Relaxed structures from a DFT study of these cases:
- MoOCl4 adsorbed on Si(100)-(2×1), with one H on each dimer atom
- the reaction MoOCl4 → MoOCl3* + Cl* (opening one of the surface's Si-Si bonds) on Si(100)-(2×1), with one H on each dimer atom
- the reaction Si-H* + MoOCl4 → Si-(MoOCl4·H)* on Si(100)-(2×1), with one H on each dimer atom
- the reaction Si-H* + MoOCl4 → Si-Cl* + MoHOCl3 on Si(100)-(2×1), with one H on each dimer atom

They can include metastable forms and reference structures, such as a clean host or a free molecule. Learned potentials proposed many of the starting structures, and made any amorphous part.

A slab (Cl4H24MoOSi56), relaxed in r2SCAN+rVV10 with the first 32 atoms held:
86
Lattice="10.8715 0 0 0 10.8715 0 0 0 30" pbc="T T F"
H 0.806 0.806 6.006
H 6.239 0.804 6
H 1.912 1.912 6.006
H 7.35 1.914 6
H 3.524 3.524 6.006
H 8.957 3.522 6
H 4.63 4.63 6.006
H 10.068 4.632 6
H 0.804 6.239 6
H 6.242 6.242 6.006
H 7.348 7.348 6.006
H 1.914 7.35 6
H 3.522 8.957 6
H 8.959 8.959 6.006
H 4.632 10.068 6
H 10.066 10.066 6.006
Si 0 0 6.928
Si 5.436 0 6.928
Si 2.718 2.718 6.928
Si 8.154 2.718 6.928
Si 0 5.436 6.928
Si 5.436 5.436 6.928
Si 2.718 8.154 6.928
Si 8.154 8.154 6.928
Si 4.077 1.359 8.287
Si 9.513 1.359 8.287
Si 1.359 4.077 8.287
Si 6.795 4.077 8.287
Si 4.077 6.795 8.287
Si 9.513 6.795 8.287
Si 1.359 9.513 8.287
Si 6.795 9.513 8.287
Si 5.485 2.684 9.64
Si 10.843 2.739 9.646
Si 8.174 5.401 9.644
Si 2.698 5.46 9.637
Si 0.012 8.157 9.639
Si 5.409 8.175 9.645
Si 2.729 10.847 9.646
Si 8.137 0.026 9.653
Si 1.337 1.349 10.927
Si 4.11 4.081 10.886
Si 6.791 6.783 10.91
Si 9.52 9.535 10.95
Si 1.359 6.825 11.047
Si 6.822 1.364 11.112
Si 9.504 4.061 11.095
Si 4.065 9.513 11.082
Si 2.751 2.709 12.165
Si 5.444 5.42 12.242
Si 8.146 8.142 12.214
Si -0.001 0.019 12.314
Si 10.848 5.493 12.419
Si 5.426 0.003 12.471
Si 2.708 8.144 12.486
Si 8.176 2.715 12.565
Si 1.503 4.103 13.541
Si 3.996 1.456 13.702
Si 4.125 6.685 13.718
Si 9.413 6.865 13.72
Si 6.813 9.384 13.678
Si 6.71 4.154 13.769
Si 1.273 9.553 13.766
Si 9.534 1.206 13.87
H 0.611 3.026 14.121
Si 5.901 7.626 14.93
Si 2.334 0.401 14.986
Si 4.906 3.222 14.967
Si 3.19 4.909 14.957
Si 7.63 5.956 14.966
Si 10.329 8.622 14.975
Si 8.548 10.252 14.968
Si 0.374 1.677 15.488
H 2.737 5.302 16.32
H 5.526 8.045 16.311
H 8.081 10.585 16.338
H 2.87 10.817 16.3
H 5.239 2.812 16.36
O 0.355 3.11 16.358
H 8.011 5.635 16.365
H 10.701 8.21 16.358
Cl 10.704 0.554 17.3
Cl 8.122 2.885 17.384
Mo 10.31 3.141 17.971
Cl 10.257 5.407 18.248
Cl 10.641 2.514 20.096

A slab (Cl4H24MoOSi56), relaxed in r2SCAN+rVV10 with the first 32 atoms held:
86
Lattice="10.8715 0 0 0 10.8715 0 0 0 30" pbc="T T F"
H 0.806 0.806 6.006
H 6.239 0.804 6
H 1.912 1.912 6.006
H 7.35 1.914 6
H 3.524 3.524 6.006
H 8.957 3.522 6
H 4.63 4.63 6.006
H 10.068 4.632 6
H 0.804 6.239 6
H 6.242 6.242 6.006
H 7.348 7.348 6.006
H 1.914 7.35 6
H 3.522 8.957 6
H 8.959 8.959 6.006
H 4.632 10.068 6
H 10.066 10.066 6.006
Si 0 0 6.928
Si 5.436 0 6.928
Si 2.718 2.718 6.928
Si 8.154 2.718 6.928
Si 0 5.436 6.928
Si 5.436 5.436 6.928
Si 2.718 8.154 6.928
Si 8.154 8.154 6.928
Si 4.077 1.359 8.287
Si 9.513 1.359 8.287
Si 1.359 4.077 8.287
Si 6.795 4.077 8.287
Si 4.077 6.795 8.287
Si 9.513 6.795 8.287
Si 1.359 9.513 8.287
Si 6.795 9.513 8.287
Si 8.127 0.026 9.647
Si 5.46 2.692 9.645
Si 10.855 2.724 9.639
Si 8.168 5.436 9.644
Si 2.697 5.456 9.641
Si 0.024 8.128 9.647
Si 5.432 8.171 9.641
Si 2.722 10.857 9.645
Si 4.077 4.074 10.917
Si 9.508 9.512 10.919
Si 1.332 1.34 10.958
Si 9.512 4.076 11.034
Si 6.818 6.826 10.964
Si 4.083 9.515 11.038
Si 6.795 1.359 11.094
Si 1.363 6.788 11.081
Si 2.713 2.713 12.236
Si 5.441 5.438 12.229
Si 8.197 8.193 12.308
Si 10.831 10.834 12.29
Si 10.868 5.393 12.446
Si 2.757 8.156 12.44
Si 8.166 2.755 12.456
Si 5.408 10.859 12.466
Si 9.589 1.339 13.737
Si 3.996 1.437 13.726
Si 1.434 3.994 13.725
Si 6.718 4.162 13.723
Si 4.157 6.716 13.712
Si 9.459 6.805 13.72
Si 1.343 9.573 13.701
Si 6.817 9.433 13.761
Si 4.918 3.239 14.938
Si 3.216 4.939 14.94
Si 7.885 0.282 14.963
Si 2.219 0.5 14.959
H 6.834 1.334 15.038
Si 0.521 2.216 14.978
Si 7.649 5.932 14.974
Si 5.923 7.625 14.98
Si 0.106 8.06 14.988
H 1.063 7.137 15.662
O 10.173 8.9 16.177
H 2.603 0.113 16.347
H 5.287 2.871 16.335
H 2.841 5.319 16.332
H 0.143 2.599 16.367
H 8.03 5.534 16.358
H 5.495 8.007 16.351
Cl 8.234 0.115 17.05
Mo 9.426 8.739 17.849
Cl 10.606 6.818 18.278
Cl 7.43 7.939 18.54
Cl 10.186 9.971 19.578

A slab (Cl4H24MoOSi56), relaxed in r2SCAN+rVV10 with the first 32 atoms held:
86
Lattice="10.8715 0 0 0 10.8715 0 0 0 30" pbc="T T F"
H 0.806 0.806 6.006
H 6.239 0.804 6
H 1.912 1.912 6.006
H 7.35 1.914 6
H 3.524 3.524 6.006
H 8.957 3.522 6
H 4.63 4.63 6.006
H 10.068 4.632 6
H 0.804 6.239 6
H 6.242 6.242 6.006
H 7.348 7.348 6.006
H 1.914 7.35 6
H 3.522 8.957 6
H 8.959 8.959 6.006
H 4.632 10.068 6
H 10.066 10.066 6.006
Si 0 0 6.928
Si 5.436 0 6.928
Si 2.718 2.718 6.928
Si 8.154 2.718 6.928
Si 0 5.436 6.928
Si 5.436 5.436 6.928
Si 2.718 8.154 6.928
Si 8.154 8.154 6.928
Si 4.077 1.359 8.287
Si 9.513 1.359 8.287
Si 1.359 4.077 8.287
Si 6.795 4.077 8.287
Si 4.077 6.795 8.287
Si 9.513 6.795 8.287
Si 1.359 9.513 8.287
Si 6.795 9.513 8.287
Si 8.131 0.017 9.646
Si 5.47 2.68 9.638
Si 10.853 2.732 9.645
Si 8.167 5.44 9.642
Si 2.692 5.458 9.635
Si 0.02 8.132 9.646
Si 5.427 8.176 9.648
Si 2.727 10.855 9.65
Si 4.078 4.066 10.884
Si 9.503 9.503 10.931
Si 1.33 1.336 10.956
Si 9.512 4.098 11.041
Si 6.817 6.828 10.962
Si 6.798 1.341 11.091
Si 1.362 6.799 11.075
Si 4.085 9.519 11.065
Si 2.733 2.706 12.209
Si 5.427 5.429 12.195
Si 8.184 8.191 12.328
Si 10.821 10.84 12.294
Si 8.167 2.747 12.428
Si 0.005 5.426 12.46
Si 2.743 8.153 12.457
Si 5.433 10.848 12.502
Si 9.569 1.349 13.73
Si 4.003 1.436 13.721
Si 1.458 4.001 13.675
Si 6.702 4.137 13.664
Si 4.157 6.702 13.691
Si 1.328 9.583 13.722
Si 9.448 6.818 13.76
Si 6.851 9.429 13.826
Si 0.535 2.246 14.925
Si 4.925 3.236 14.926
Si 3.221 4.932 14.917
Si 7.634 5.863 14.938
Si 2.217 0.522 14.95
Si 5.927 7.571 14.965
Si 7.939 0.33 15.088
Si 10.809 8.241 15.068
H 6.774 1.249 15.158
O 9.892 9.295 16.019
H 0.743 7.464 16.054
H 2.588 0.148 16.346
H 0.26 2.716 16.307
H 5.31 2.887 16.324
H 2.826 5.319 16.303
H 7.999 5.332 16.276
H 5.471 7.864 16.349
Cl 8.841 1.417 17.069
Mo 8.597 9.829 17.193
Cl 6.371 10.227 17.603
Cl 8.207 7.638 17.787
Cl 9.76 10.243 19.087

A slab (Cl4H24MoOSi56), relaxed in r2SCAN+rVV10 with the first 32 atoms held:
86
Lattice="10.8715 0 0 0 10.8715 0 0 0 30" pbc="T T F"
H 0.806 0.806 6.006
H 6.239 0.804 6
H 1.912 1.912 6.006
H 7.35 1.914 6
H 3.524 3.524 6.006
H 8.957 3.522 6
H 4.63 4.63 6.006
H 10.068 4.632 6
H 0.804 6.239 6
H 6.242 6.242 6.006
H 7.348 7.348 6.006
H 1.914 7.35 6
H 3.522 8.957 6
H 8.959 8.959 6.006
H 4.632 10.068 6
H 10.066 10.066 6.006
Si 0 0 6.928
Si 5.436 0 6.928
Si 2.718 2.718 6.928
Si 8.154 2.718 6.928
Si 0 5.436 6.928
Si 5.436 5.436 6.928
Si 2.718 8.154 6.928
Si 8.154 8.154 6.928
Si 4.077 1.359 8.287
Si 9.513 1.359 8.287
Si 1.359 4.077 8.287
Si 6.795 4.077 8.287
Si 4.077 6.795 8.287
Si 9.513 6.795 8.287
Si 1.359 9.513 8.287
Si 6.795 9.513 8.287
Si 8.131 0.023 9.648
Si 5.458 2.696 9.649
Si 10.849 2.742 9.643
Si 8.177 5.413 9.646
Si 2.696 5.459 9.648
Si 0.024 8.13 9.649
Si 5.411 8.177 9.642
Si 2.741 10.848 9.646
Si 1.361 1.364 10.915
Si 4.076 4.079 10.925
Si 6.788 6.793 10.914
Si 9.514 9.513 10.923
Si 6.796 1.359 11.087
Si 9.517 4.077 11.082
Si 1.361 6.794 11.09
Si 4.076 9.508 11.083
Si 0.004 0.008 12.234
Si 2.713 2.721 12.242
Si 5.434 5.441 12.243
Si 8.144 8.151 12.23
Si 8.158 2.723 12.489
Si 0.008 5.427 12.494
Si 2.727 8.147 12.497
Si 5.431 10.868 12.488
Si 9.595 1.292 13.729
Si 3.997 1.431 13.724
Si 1.439 3.998 13.749
Si 6.725 4.159 13.725
Si 4.158 6.715 13.75
Si 9.422 6.852 13.712
Si 6.863 9.431 13.726
Si 1.304 9.604 13.72
Si 10.334 8.689 14.846
Si 4.943 3.212 14.941
Si 8.643 10.382 14.941
Si 2.216 0.511 14.971
Si 0.508 2.208 14.972
Si 3.242 4.912 14.964
Si 7.648 5.941 14.968
Si 5.949 7.647 14.97
H 10.703 8.295 16.23
H 5.326 2.829 16.33
H 8.297 10.726 16.35
H 2.62 0.133 16.354
H 0.119 2.58 16.361
H 2.898 5.251 16.372
H 8.034 5.547 16.352
H 5.58 8.036 16.361
Cl 2.472 7.98 17.24
Cl 0.214 5.711 17.321
Mo 0.42 7.8 18.31
Cl 0.362 10.109 18.347
Cl 8.986 7.844 18.429
O 0.862 7.418 19.855

A slab (Cl4H24MoOSi56), relaxed in r2SCAN+rVV10 with the first 32 atoms held:
86
Lattice="10.8715 0 0 0 10.8715 0 0 0 30" pbc="T T F"
H 0.806 0.806 6.006
H 6.239 0.804 6
H 1.912 1.912 6.006
H 7.35 1.914 6
H 3.524 3.524 6.006
H 8.957 3.522 6
H 4.63 4.63 6.006
H 10.068 4.632 6
H 0.804 6.239 6
H 6.242 6.242 6.006
H 7.348 7.348 6.006
H 1.914 7.35 6
H 3.522 8.957 6
H 8.959 8.959 6.006
H 4.632 10.068 6
H 10.066 10.066 6.006
Si 0 0 6.928
Si 5.436 0 6.928
Si 2.718 2.718 6.928
Si 8.154 2.718 6.928
Si 0 5.436 6.928
Si 5.436 5.436 6.928
Si 2.718 8.154 6.928
Si 8.154 8.154 6.928
Si 4.077 1.359 8.287
Si 9.513 1.359 8.287
Si 1.359 4.077 8.287
Si 6.795 4.077 8.287
Si 4.077 6.795 8.287
Si 9.513 6.795 8.287
Si 1.359 9.513 8.287
Si 6.795 9.513 8.287
Si 8.125 0.029 9.639
Si 5.455 2.699 9.647
Si 10.859 2.738 9.646
Si 8.167 5.415 9.644
Si 2.7 5.455 9.646
Si 0.028 8.127 9.638
Si 5.416 8.166 9.646
Si 2.739 10.858 9.645
Si 1.375 1.374 10.942
Si 4.077 4.078 10.937
Si 6.78 6.779 10.942
Si 9.512 9.514 10.892
Si 6.789 1.365 11.083
Si 9.51 4.075 11.065
Si 1.365 6.789 11.079
Si 4.079 9.515 11.065
Si 8.158 8.16 12.209
Si 10.867 10.867 12.209
Si 2.742 2.731 12.288
Si 5.424 5.412 12.29
Si 8.163 2.72 12.472
Si 10.854 5.439 12.462
Si 2.715 8.171 12.464
Si 5.434 10.862 12.472
Si 9.59 1.273 13.698
Si 1.365 3.987 13.738
Si 4.168 6.788 13.742
Si 9.433 6.881 13.697
Si 6.881 9.436 13.699
Si 1.274 9.594 13.7
Si 4.005 1.391 13.76
Si 6.764 4.148 13.762
Si 10.366 8.659 14.923
Si 8.663 10.363 14.924
Si 2.186 0.478 14.967
Si 0.474 2.179 14.972
Si 2.998 5.154 14.955
Si 7.679 5.968 14.967
Si 5.978 7.679 14.973
Si 5.207 2.946 15.063
O 4.075 4.07 15.641
H 5.809 2.341 16.277
H 10.858 2.558 16.323
H 8.171 5.613 16.324
H 2.468 5.662 16.288
H 5.599 8.164 16.326
H 10.751 8.272 16.312
H 8.28 10.746 16.315
H 2.543 10.865 16.327
Cl 2.626 2.576 17.59
Cl 5.605 5.504 17.573
Mo 3.458 4.709 17.804
Cl 2.008 6.206 18.593
Cl 4.102 4.069 19.901

A slab (Cl4H24MoOSi56, net moment 0.3 μB), relaxed in r2SCAN+rVV10 with the first 32 atoms held:
86
Lattice="10.8715 0 0 0 10.8715 0 0 0 30" pbc="T T F"
H 0.806 0.806 6.006
H 6.239 0.804 6
H 1.912 1.912 6.006
H 7.35 1.914 6
H 3.524 3.524 6.006
H 8.957 3.522 6
H 4.63 4.63 6.006
H 10.068 4.632 6
H 0.804 6.239 6
H 6.242 6.242 6.006
H 7.348 7.348 6.006
H 1.914 7.35 6
H 3.522 8.957 6
H 8.959 8.959 6.006
H 4.632 10.068 6
H 10.066 10.066 6.006
Si 0 0 6.928
Si 5.436 0 6.928
Si 2.718 2.718 6.928
Si 8.154 2.718 6.928
Si 0 5.436 6.928
Si 5.436 5.436 6.928
Si 2.718 8.154 6.928
Si 8.154 8.154 6.928
Si 4.077 1.359 8.287
Si 9.513 1.359 8.287
Si 1.359 4.077 8.287
Si 6.795 4.077 8.287
Si 4.077 6.795 8.287
Si 9.513 6.795 8.287
Si 1.359 9.513 8.287
Si 6.795 9.513 8.287
Si 8.132 0.023 9.649
Si 10.849 2.742 9.644
Si 8.177 5.413 9.647
Si 2.696 5.459 9.649
Si 5.411 8.177 9.643
Si 2.741 10.848 9.648
Si 5.458 2.696 9.651
Si 0.024 8.13 9.651
Si 1.361 1.365 10.916
Si 4.076 4.079 10.926
Si 6.788 6.793 10.914
Si 9.514 9.513 10.924
Si 6.796 1.359 11.088
Si 9.518 4.077 11.082
Si 1.361 6.794 11.091
Si 4.076 9.508 11.083
Si 0.005 0.008 12.236
Si 2.712 2.722 12.244
Si 5.433 5.441 12.245
Si 8.144 8.15 12.232
Si 8.159 2.723 12.492
Si 0.008 5.427 12.5
Si 2.727 8.147 12.503
Si 5.431 10.867 12.491
Si 9.596 1.291 13.73
Si 3.995 1.43 13.724
Si 6.725 4.159 13.726
Si 9.421 6.852 13.715
Si 6.863 9.43 13.728
Si 1.303 9.604 13.723
Si 1.44 3.997 13.752
Si 4.157 6.714 13.753
Si 4.944 3.211 14.943
Si 10.334 8.689 14.853
Si 8.644 10.381 14.945
Si 2.216 0.51 14.977
Si 0.509 2.207 14.978
Si 3.243 4.91 14.973
Si 7.648 5.94 14.975
Si 5.949 7.646 14.976
H 10.702 8.294 16.231
H 5.331 2.823 16.33
H 2.624 0.132 16.357
H 0.117 2.581 16.366
H 2.901 5.248 16.379
H 8.033 5.542 16.356
H 5.579 8.038 16.365
H 8.294 10.728 16.351
Cl 2.475 7.98 17.226
Cl 0.215 5.706 17.305
Mo 0.424 7.793 18.319
Cl 0.363 10.108 18.343
Cl 8.984 7.837 18.425
O 0.869 7.409 19.862

A slab (Cl4H24MoOSi56, net moment 2 μB), relaxed in r2SCAN+rVV10 with the first 32 atoms held:
86
Lattice="10.8715 0 0 0 10.8715 0 0 0 30" pbc="T T F"
H 0.806 0.806 6.006
H 6.239 0.804 6
H 1.912 1.912 6.006
H 7.35 1.914 6
H 3.524 3.524 6.006
H 8.957 3.522 6
H 4.63 4.63 6.006
H 10.068 4.632 6
H 0.804 6.239 6
H 6.242 6.242 6.006
H 7.348 7.348 6.006
H 1.914 7.35 6
H 3.522 8.957 6
H 8.959 8.959 6.006
H 4.632 10.068 6
H 10.066 10.066 6.006
Si 0 0 6.928
Si 5.436 0 6.928
Si 2.718 2.718 6.928
Si 8.154 2.718 6.928
Si 0 5.436 6.928
Si 5.436 5.436 6.928
Si 2.718 8.154 6.928
Si 8.154 8.154 6.928
Si 4.077 1.359 8.287
Si 9.513 1.359 8.287
Si 1.359 4.077 8.287
Si 6.795 4.077 8.287
Si 4.077 6.795 8.287
Si 9.513 6.795 8.287
Si 1.359 9.513 8.287
Si 6.795 9.513 8.287
Si 8.127 0.026 9.647
Si 5.461 2.692 9.647
Si 10.855 2.724 9.638
Si 8.168 5.436 9.644
Si 2.698 5.456 9.642
Si 0.025 8.128 9.648
Si 5.43 8.172 9.641
Si 2.722 10.857 9.645
Si 4.078 4.074 10.919
Si 9.509 9.513 10.919
Si 1.332 1.341 10.957
Si 9.513 4.076 11.032
Si 6.815 6.826 10.961
Si 4.08 9.513 11.04
Si 6.795 1.358 11.096
Si 1.364 6.788 11.082
Si 2.714 2.712 12.236
Si 5.441 5.44 12.232
Si 8.196 8.19 12.304
Si 10.835 10.833 12.289
Si 10.87 5.392 12.444
Si 2.754 8.156 12.447
Si 8.167 2.756 12.455
Si 5.406 10.857 12.466
Si 9.596 1.344 13.733
Si 3.994 1.434 13.727
Si 1.435 3.994 13.726
Si 6.719 4.162 13.724
Si 4.158 6.717 13.717
Si 9.461 6.803 13.711
Si 1.334 9.568 13.707
Si 6.818 9.43 13.758
Si 7.889 0.285 14.944
Si 4.919 3.237 14.936
Si 3.217 4.939 14.941
Si 2.218 0.496 14.96
H 6.831 1.333 14.986
Si 0.525 2.215 14.979
Si 7.656 5.932 14.97
Si 5.93 7.622 14.984
Si 0.057 8.09 15
H 1.011 7.181 15.697
O 10.018 8.985 16.063
H 2.603 0.113 16.349
H 5.29 2.869 16.333
H 2.84 5.318 16.333
H 0.141 2.596 16.368
H 8.039 5.538 16.355
H 5.513 8.001 16.361
Cl 8.127 0.176 17.062
Mo 9.585 8.998 17.893
Cl 10.862 7.175 18.444
Cl 7.63 8.075 18.566
Cl 10.656 10.493 19.201

A slab (Cl4H24MoOSi56, net moment 2 μB), relaxed in r2SCAN+rVV10 with the first 32 atoms held:
86
Lattice="10.8715 0 0 0 10.8715 0 0 0 30" pbc="T T F"
H 0.806 0.806 6.006
H 6.239 0.804 6
H 1.912 1.912 6.006
H 7.35 1.914 6
H 3.524 3.524 6.006
H 8.957 3.522 6
H 4.63 4.63 6.006
H 10.068 4.632 6
H 0.804 6.239 6
H 6.242 6.242 6.006
H 7.348 7.348 6.006
H 1.914 7.35 6
H 3.522 8.957 6
H 8.959 8.959 6.006
H 4.632 10.068 6
H 10.066 10.066 6.006
Si 0 0 6.928
Si 5.436 0 6.928
Si 2.718 2.718 6.928
Si 8.154 2.718 6.928
Si 0 5.436 6.928
Si 5.436 5.436 6.928
Si 2.718 8.154 6.928
Si 8.154 8.154 6.928
Si 4.077 1.359 8.287
Si 9.513 1.359 8.287
Si 1.359 4.077 8.287
Si 6.795 4.077 8.287
Si 4.077 6.795 8.287
Si 9.513 6.795 8.287
Si 1.359 9.513 8.287
Si 6.795 9.513 8.287
Si 8.127 0.027 9.647
Si 5.457 2.696 9.645
Si 10.857 2.721 9.64
Si 8.169 5.433 9.643
Si 2.697 5.457 9.645
Si 0.027 8.127 9.647
Si 5.433 8.169 9.64
Si 2.721 10.857 9.643
Si 4.077 4.077 10.923
Si 9.512 9.513 10.915
Si 1.332 1.335 10.962
Si 9.513 4.074 11.032
Si 6.82 6.822 10.962
Si 4.08 9.513 11.032
Si 6.791 1.363 11.089
Si 1.363 6.791 11.088
Si 2.71 2.713 12.239
Si 5.442 5.443 12.237
Si 8.192 8.199 12.298
Si 10.826 10.834 12.297
Si 10.862 5.394 12.448
Si 2.759 8.163 12.447
Si 8.164 2.753 12.453
Si 5.401 10.861 12.452
Si 9.57 1.333 13.735
Si 3.995 1.432 13.724
Si 1.431 3.994 13.729
Si 6.722 4.159 13.723
Si 4.16 6.723 13.726
Si 9.444 6.811 13.718
Si 6.82 9.455 13.735
Si 1.343 9.582 13.717
Si 4.928 3.227 14.933
Si 3.23 4.926 14.936
Si 0.234 7.921 14.944
Si 7.937 0.217 15.005
Si 2.217 0.511 14.969
Si 0.507 2.215 14.971
Si 7.642 5.938 14.969
Si 5.937 7.647 14.97
H 1.287 6.871 15.145
H 6.899 1.255 15.265
H 5.292 2.863 16.333
H 2.873 5.285 16.337
H 2.598 0.128 16.359
H 0.134 2.591 16.364
H 8.022 5.557 16.36
H 5.557 8.019 16.362
O 10.672 8.354 16.499
Cl 8.542 10.483 16.883
Mo 0.513 7.592 18.04
Cl 0.146 5.366 18.066
Cl 2.734 7.967 18.168
Cl 10.387 8.487 19.841

A slab (Cl4H24MoOSi56, net moment 2 μB), relaxed in r2SCAN+rVV10 with the first 32 atoms held:
86
Lattice="10.8715 0 0 0 10.8715 0 0 0 30" pbc="T T F"
H 0.806 0.806 6.006
H 6.239 0.804 6
H 1.912 1.912 6.006
H 7.35 1.914 6
H 3.524 3.524 6.006
H 8.957 3.522 6
H 4.63 4.63 6.006
H 10.068 4.632 6
H 0.804 6.239 6
H 6.242 6.242 6.006
H 7.348 7.348 6.006
H 1.914 7.35 6
H 3.522 8.957 6
H 8.959 8.959 6.006
H 4.632 10.068 6
H 10.066 10.066 6.006
Si 0 0 6.928
Si 5.436 0 6.928
Si 2.718 2.718 6.928
Si 8.154 2.718 6.928
Si 0 5.436 6.928
Si 5.436 5.436 6.928
Si 2.718 8.154 6.928
Si 8.154 8.154 6.928
Si 4.077 1.359 8.287
Si 9.513 1.359 8.287
Si 1.359 4.077 8.287
Si 6.795 4.077 8.287
Si 4.077 6.795 8.287
Si 9.513 6.795 8.287
Si 1.359 9.513 8.287
Si 6.795 9.513 8.287
Si 8.127 0.027 9.647
Si 5.457 2.697 9.644
Si 10.857 2.721 9.642
Si 8.17 5.432 9.643
Si 2.696 5.458 9.645
Si 0.027 8.126 9.647
Si 5.434 8.169 9.641
Si 2.72 10.858 9.642
Si 4.076 4.077 10.923
Si 9.512 9.511 10.915
Si 1.333 1.336 10.963
Si 9.513 4.075 11.035
Si 6.823 6.822 10.962
Si 4.079 9.514 11.029
Si 6.792 1.365 11.088
Si 1.36 6.789 11.089
Si 2.709 2.716 12.241
Si 5.444 5.442 12.234
Si 8.195 8.197 12.302
Si 10.826 10.832 12.296
Si 2.758 8.164 12.443
Si 5.399 10.864 12.447
Si 8.164 2.754 12.454
Si 10.859 5.395 12.455
Si 9.571 1.331 13.733
Si 3.998 1.435 13.722
Si 1.429 3.995 13.737
Si 6.723 4.162 13.725
Si 4.159 6.721 13.717
Si 9.447 6.816 13.732
Si 6.815 9.457 13.727
Si 1.343 9.582 13.717
Si 4.93 3.228 14.934
Si 3.232 4.928 14.936
Si 0.265 7.904 14.948
Si 7.94 0.208 14.998
Si 2.222 0.508 14.964
Si 0.509 2.207 14.971
Si 7.635 5.945 14.972
Si 5.93 7.652 14.964
H 1.323 6.854 15.084
H 6.91 1.247 15.289
H 5.295 2.862 16.333
H 2.886 5.3 16.338
H 2.604 0.124 16.354
H 0.134 2.562 16.368
H 7.997 5.568 16.369
H 5.54 8.025 16.354
O 10.753 8.323 16.518
Cl 8.555 10.429 16.859
Cl 10.851 5.206 17.735
Mo 0.184 7.424 18.116
Cl 2.275 7.743 18.888
Cl 9.471 7.918 19.629

A slab (Cl4H24MoOSi56, net moment 2 μB), relaxed in r2SCAN+rVV10 with the first 32 atoms held:
86
Lattice="10.8715 0 0 0 10.8715 0 0 0 30" pbc="T T F"
H 0.806 0.806 6.006
H 6.239 0.804 6
H 1.912 1.912 6.006
H 7.35 1.914 6
H 3.524 3.524 6.006
H 8.957 3.522 6
H 4.63 4.63 6.006
H 10.068 4.632 6
H 0.804 6.239 6
H 6.242 6.242 6.006
H 7.348 7.348 6.006
H 1.914 7.35 6
H 3.522 8.957 6
H 8.959 8.959 6.006
H 4.632 10.068 6
H 10.066 10.066 6.006
Si 0 0 6.928
Si 5.436 0 6.928
Si 2.718 2.718 6.928
Si 8.154 2.718 6.928
Si 0 5.436 6.928
Si 5.436 5.436 6.928
Si 2.718 8.154 6.928
Si 8.154 8.154 6.928
Si 4.077 1.359 8.287
Si 9.513 1.359 8.287
Si 1.359 4.077 8.287
Si 6.795 4.077 8.287
Si 4.077 6.795 8.287
Si 9.513 6.795 8.287
Si 1.359 9.513 8.287
Si 6.795 9.513 8.287
Si 8.128 0.027 9.647
Si 5.458 2.696 9.647
Si 10.855 2.723 9.64
Si 8.169 5.434 9.644
Si 2.698 5.456 9.643
Si 0.028 8.126 9.646
Si 5.431 8.17 9.64
Si 2.72 10.857 9.644
Si 4.076 4.078 10.925
Si 9.515 9.511 10.914
Si 1.332 1.339 10.961
Si 9.512 4.075 11.035
Si 6.815 6.822 10.96
Si 4.079 9.513 11.034
Si 6.793 1.361 11.091
Si 1.365 6.789 11.085
Si 2.709 2.715 12.24
Si 5.439 5.446 12.24
Si 8.19 8.199 12.293
Si 10.827 10.836 12.293
Si 0.002 5.391 12.448
Si 2.763 8.152 12.448
Si 8.169 2.751 12.454
Si 5.403 10.857 12.454
Si 9.574 1.329 13.741
Si 3.997 1.432 13.72
Si 1.431 3.992 13.739
Si 6.722 4.157 13.719
Si 4.162 6.723 13.739
Si 9.435 6.793 13.706
Si 6.825 9.452 13.74
Si 1.362 9.591 13.705
Si 4.93 3.224 14.931
Si 3.232 4.922 14.941
Si 0.095 8.06 14.937
Si 7.896 0.257 14.997
Si 2.223 0.515 14.971
Si 0.508 2.209 14.976
Si 7.639 5.931 14.971
Si 5.945 7.646 14.976
H 6.844 1.31 15.095
H 1.118 7.037 15.5
H 5.293 2.861 16.33
H 2.881 5.272 16.342
H 2.604 0.131 16.358
H 0.133 2.565 16.371
H 8.022 5.549 16.358
H 5.59 8.022 16.371
O 10.447 8.583 16.436
Cl 8.342 10.682 16.953
Cl 0.097 5.308 17.629
Mo 0.649 7.509 17.563
Cl 2.85 8.06 17.628
Cl 0.011 8.148 19.638
